Relaxed crystal structures

Cu3Mn4IrO12 (R-3), relaxed in r2SCAN:
{"group": "R-3", "cell": {"a": 10.223, "c": 6.268}, "sites": [["Mn", "3a", 0, 0, 0], ["Cu", "9e", 0.5, 0, 0], ["Mn", "9d", 0.5, 0, 0.5], ["Ir", "3b", 0, 0, 0.5], ["O", "18f", 0.164, 0.1448, 0.3141], ["O", "18f", 0.7397, 0.7798, 0.0807]]}

Cu3Mn4IrO12 (P1), relaxed in r2SCAN:
{"group": "P1", "cell": {"a": 10.555, "b": 5.629, "c": 5.415, "alpha": 52.29, "beta": 55.75, "gamma": 55.28}, "sites": [["Mn", "1a", 0.178, 0.356, 0.356], ["Cu", "1a", 0.6862, 0.3759, 0.3506], ["Cu", "1a", 0.3409, 0.6246, 0.6294], ["Cu", "1a", 0.839, 0.6223, 0.6258], ["Mn", "1a", 0.093, 0.1491, 0.1452], ["Ir", "1a", 0.5917, 0.1492, 0.1526], ["Mn", "1a", 0.4277, 0.8395, 0.8423], ["Mn", "1a", 0.9358, 0.8286, 0.8292], ["O", "1a", 0.2971, 0.9225, 0.2175], ["O", "1a", 0.8106, 0.9036, 0.2061], ["O", "1a", 0.1318, 0.5429, 0.9471], ["O", "1a", 0.626, 0.5573, 0.9492], ["O", "1a", 0.4867, 0.1913, 0.5758], ["O", "1a", 1.0005, 0.2019, 0.5407], ["O", "1a", 0.2214, 0.0863, 0.7599], ["O", "1a", 0.7329, 0.0698, 0.7503], ["O", "1a", 0.3765, 0.4467, 0.0621], ["O", "1a", 0.8998, 0.4424, 0.0267], ["O", "1a", 0.0365, 0.784, 0.425], ["O", "1a", 0.5276, 0.7582, 0.4614]]}

Pb4Cu3TcO12 (R3), relaxed in r2SCAN:
{"group": "R3", "cell": {"a": 11.086, "c": 6.937}, "sites": [["Pb", "3a", 0, 0, 0.071], ["Tc", "3a", 0, 0, 0.5258], ["Pb", "9b", 0.3426, 0.1713, 0.1809], ["Cu", "9b", 0.6707, 0.8335, 0.3448], ["O", "9b", 0.0495, 0.7837, 0.1166], ["O", "9b", 0.2802, 0.0567, 0.9124], ["O", "9b", 0.8574, 0.8517, 0.3401], ["O", "9b", 0.8504, 0.0018, 0.6754]]}

Pb4Cu3OsO12 (R3), relaxed in r2SCAN:
{"group": "R3", "cell": {"a": 11.148, "c": 6.996}, "sites": [["Pb", "3a", 0, 0, 0.071], ["Os", "3a", 0, 0, 0.5216], ["Pb", "9b", 0.3441, 0.1724, 0.1782], ["Cu", "9b", 0.6711, 0.8334, 0.3431], ["O", "9b", 0.0507, 0.7844, 0.1169], ["O", "9b", 0.2814, 0.0584, 0.9089], ["O", "9b", 0.8592, 0.8587, 0.3446], ["O", "9b", 0.8573, 0.0066, 0.6698]]}

Pb4Cu3RuO12 (R3), relaxed in r2SCAN:
{"group": "R3", "cell": {"a": 11.096, "c": 6.977}, "sites": [["Pb", "3a", 0, 0, 0.071], ["Ru", "3a", 0, 0, 0.5188], ["Pb", "9b", 0.3447, 0.1726, 0.1743], ["Cu", "9b", 0.671, 0.8334, 0.3386], ["O", "9b", 0.0504, 0.7833, 0.1125], ["O", "9b", 0.2823, 0.0585, 0.905], ["O", "9b", 0.8579, 0.8557, 0.3376], ["O", "9b", 0.8552, 0.0056, 0.667]]}
